Relaxed structures: Zn0.5Cd0.5Se/Zn0.6875Cd0.3125Se on InP(001)

Each layer is strained to the substrate's lattice, and an alloy is one quasirandom cell.

A superlattice of the two layers (Cd18Se48Zn30), relaxed in r2SCAN:
96
Lattice="8.3226 0 0 0 8.3226 0 0 0 34.6046" pbc="T T T"
Zn 0.02 0.021 0.73
Cd 4.134 0.005 0.777
Cd 4.132 4.149 0.785
Cd 0.015 4.158 0.82
Se 6.364 0.103 2.197
Se 1.95 8.315 2.283
Se 6.225 4.072 2.371
Se 2.085 4.167 2.448
Zn 2.044 2.036 3.71
Zn 6.279 2.038 3.714
Zn 2.043 6.285 3.721
Cd 6.287 6.305 3.769
Se 4.157 1.952 5.002
Se 0.004 2.076 5.124
Se 4.035 6.354 5.143
Se 0.135 6.243 5.265
Zn 0.036 0.04 6.538
Zn 4.12 0.038 6.535
Zn 0.034 4.119 6.546
Cd 4.11 4.107 6.542
Se 6.24 0.005 7.808
Se 2.078 0.126 7.938
Se 6.353 4.163 7.946
Se 1.952 4.049 8.079
Zn 2.048 2.038 9.484
Cd 6.292 2.032 9.498
Cd 2.038 6.299 9.479
Cd 6.29 6.299 9.492
Se 4.047 2.065 10.892
Se 0.131 1.924 11.025
Se 4.161 6.252 11.035
Se 0.006 6.385 11.168
Cd 0.046 4.11 12.495
Zn 0.048 0.04 12.623
Cd 4.109 0.047 12.598
Cd 4.093 4.11 12.555
Se 6.344 0.146 14.026
Se 6.254 4.032 14.048
Se 1.978 0.01 14.179
Se 2.044 4.163 14.206
Zn 2.044 2.095 15.543
Zn 6.279 2.097 15.53
Zn 2.043 6.241 15.541
Cd 6.289 6.248 15.46
Se 4.168 2.167 16.831
Se 4.075 6.143 16.899
Se 8.317 2.093 16.954
Se 0.09 6.235 17.028
Zn 0.018 0.021 18.314
Cd 4.163 0.011 18.346
Zn 4.148 4.137 18.315
Zn 0.014 4.145 18.363
Se 2.09 4.146 19.724
Se 6.234 4.167 19.709
Se 1.963 0.005 19.781
Se 6.373 8.31 19.773
Zn 2.047 2.083 21.086
Zn 6.276 2.086 21.072
Zn 2.047 6.23 21.079
Zn 6.28 6.231 21.118
Se 4.162 1.979 22.353
Se 4.144 6.347 22.389
Se 0.001 2.092 22.469
Se 0.025 6.226 22.51
Zn 0.023 0.022 23.842
Zn 4.136 0.023 23.837
Zn 0.025 4.137 23.845
Cd 4.125 4.147 23.849
Se 6.24 0.003 25.149
Se 6.357 4.159 25.232
Se 2.08 0.108 25.254
Se 1.955 4.047 25.341
Zn 2.042 2.063 26.791
Cd 6.286 2.062 26.804
Cd 2.038 6.259 26.774
Cd 6.296 6.262 26.788
Se 4.053 2.189 28.216
Se 0.112 2.057 28.347
Se 4.164 6.122 28.316
Se 0.007 6.256 28.453
Cd 4.152 0.022 29.716
Zn 0.022 4.134 29.729
Zn 4.139 4.133 29.738
Zn 0.024 0.022 29.757
Se 6.257 4.141 31.089
Se 2.066 4.157 31.125
Se 6.346 0.015 31.172
Se 1.987 8.319 31.204
Zn 2.048 2.092 32.492
Zn 6.279 2.096 32.497
Zn 2.044 6.224 32.503
Zn 6.279 6.226 32.477
Se 4.156 2.083 33.761
Se 4.167 6.233 33.772
Se 0.013 2.018 33.886
Se 8.317 6.317 33.903
